Relaxed structures: Fm-3m NaBr(100) on F-43m AlAs(110)

4 cells of NaBr(100) on 3 of AlAs(110), with [001] along [001]; the film is strained by +2.1% and −3.8% in the plane and +0.6% along its normal. The learned potential PET-MAD placed the film on the substrate, for up to three pairs of terminations. DFT then relaxed up to 6 Å on each side of the interface, with the rest of the substrate held and the rest of the film rigid, and the same atoms of each slab alone.

The interface (27 Al, 27 As, 28 Br and 28 Na atoms), relaxed in r2SCAN+rVV10:
110
Lattice="0 5.6672 0 -12.0219 0 0 0 0 51.2" pbc="T T F"
As -10.022 4.08 6.824
As -6.015 4.08 6.824
As -2.008 4.08 6.824
Al -8.018 5.238 7.503
Al -4.011 5.238 7.503
Al -0.003 5.238 7.503
Al -10.018 2.849 8.946
Al -6.01 2.849 8.946
Al -2.003 2.849 8.946
As -8.015 1.425 9.059
As -4.008 1.425 9.059
As -0.001 1.425 9.059
As -10.017 4.222 11.023
As -6.01 4.222 11.023
As -2.003 4.222 11.023
Al -12.02 5.653 11.062
Al -8.013 5.653 11.062
Al -4.006 5.653 11.062
As -8.015 1.417 13.045
As -4.007 1.417 13.045
As 0 1.417 13.045
Al -10.018 2.834 13.045
Al -6.011 2.834 13.045
Al -2.004 2.834 13.045
Al -8.015 0 15.049
Al -4.007 0 15.049
Al 0 0 15.049
As -10.018 4.25 15.049
As -6.011 4.25 15.049
As -2.004 4.25 15.049
As -8.015 1.417 17.052
As -4.007 1.417 17.052
As 0 1.417 17.052
Al -10.018 2.834 17.052
Al -6.011 2.834 17.052
Al -2.004 2.834 17.052
Al -8.018 5.653 19.033
Al -0.002 5.657 19.035
Al -4.009 0.004 19.059
As -10.021 4.224 19.085
As -6.011 4.238 19.064
As -2.008 4.241 19.059
As -8.002 1.428 21.043
As -0.026 1.438 21.041
As -4.006 1.431 21.075
Al -10.024 2.817 21.132
Al -5.988 2.862 21.116
Al -2.033 2.882 21.118
Al -8.005 5.24 22.585
Al -0.027 5.255 22.587
Al -4.015 5.479 22.897
As -10.029 4.095 23.245
As -6.001 4.094 23.225
As -2.022 4.103 23.234
Br -4.104 0.907 25.268
Na -4.309 3.728 26.061
Na -10.346 3.718 26.355
Br -10.361 0.892 26.468
Na -7.464 0.9 26.536
Na -1.255 0.894 26.479
Br -7.291 3.729 26.666
Br -1.343 3.723 26.74
Na -10.37 0.895 29.424
Br -4.347 3.725 29.359
Br -7.293 0.895 29.501
Br -1.39 0.893 29.514
Br -10.338 3.729 29.509
Na -7.359 3.729 29.508
Na -1.317 3.727 29.539
Na -4.332 0.891 29.59
Br -10.355 0.895 32.46
Na -7.349 0.895 32.46
Br -4.344 0.895 32.46
Na -1.338 0.895 32.46
Na -10.355 3.728 32.46
Br -7.349 3.728 32.46
Na -4.344 3.728 32.46
Br -1.338 3.728 32.46
Na -10.355 0.895 35.424
Br -7.349 0.895 35.424
Na -4.344 0.895 35.424
Br -1.338 0.895 35.424
Br -10.355 3.728 35.424
Na -7.349 3.728 35.424
Br -4.344 3.728 35.424
Na -1.338 3.728 35.424
Br -10.355 0.895 38.387
Na -7.349 0.895 38.387
Br -4.344 0.895 38.387
Na -1.338 0.895 38.387
Na -10.355 3.728 38.387
Br -7.349 3.728 38.387
Na -4.344 3.728 38.387
Br -1.338 3.728 38.387
Br -7.347 0.896 41.333
Br -1.336 0.896 41.333
Br -10.353 3.73 41.333
Br -4.342 3.73 41.333
Na -10.341 0.9 41.37
Na -4.33 0.9 41.37
Na -7.336 3.733 41.37
Na -1.325 3.733 41.37
Na -7.342 0.896 44.241
Na -1.331 0.896 44.241
Na -10.348 3.73 44.241
Na -4.337 3.73 44.241
Br -10.348 0.895 44.38
Br -4.338 0.895 44.38
Br -7.343 3.729 44.38
Br -1.332 3.729 44.38

The strained slab of Fm-3m NaBr(100) alone (28 Br and 28 Na atoms), relaxed in r2SCAN+rVV10:
56
Lattice="0 5.6672 0 -12.0219 0 0 0 0 32" pbc="T T F"
Br -10.355 0.899 7.046
Br -4.344 0.898 7.049
Br -7.349 3.732 7.052
Br -1.341 3.732 7.054
Na -7.348 0.898 7.189
Na -1.336 0.9 7.19
Na -10.355 3.733 7.192
Na -4.347 3.732 7.189
Na -10.361 0.897 10.043
Na -4.348 0.899 10.04
Na -1.343 3.731 10.048
Br -7.355 0.898 10.089
Br -1.343 0.897 10.09
Br -10.36 3.73 10.089
Na -7.356 3.733 10.051
Br -4.35 3.732 10.09
Br -10.367 0.898 13.034
Na -7.361 0.898 13.034
Br -4.356 0.898 13.034
Na -1.35 0.898 13.034
Na -10.367 3.731 13.034
Br -7.361 3.731 13.034
Na -4.356 3.731 13.034
Br -1.35 3.731 13.034
Na -10.367 0.898 15.997
Br -7.361 0.898 15.997
Na -4.356 0.898 15.997
Br -1.35 0.898 15.997
Br -10.367 3.731 15.997
Na -7.361 3.731 15.997
Br -4.356 3.731 15.997
Na -1.35 3.731 15.997
Br -10.367 0.898 18.961
Na -7.361 0.898 18.961
Br -4.356 0.898 18.961
Na -1.35 0.898 18.961
Na -10.367 3.731 18.961
Br -7.361 3.731 18.961
Na -4.356 3.731 18.961
Br -1.35 3.731 18.961
Na -10.353 0.902 21.944
Br -7.359 0.899 21.907
Na -4.342 0.902 21.944
Br -1.348 0.899 21.907
Br -10.365 3.733 21.907
Na -7.348 3.736 21.944
Br -4.354 3.733 21.907
Na -1.337 3.736 21.944
Na -7.354 0.899 24.815
Na -1.343 0.899 24.815
Na -10.36 3.733 24.815
Na -4.349 3.733 24.815
Br -10.36 0.898 24.954
Br -4.35 0.898 24.954
Br -7.355 3.732 24.954
Br -1.344 3.732 24.954
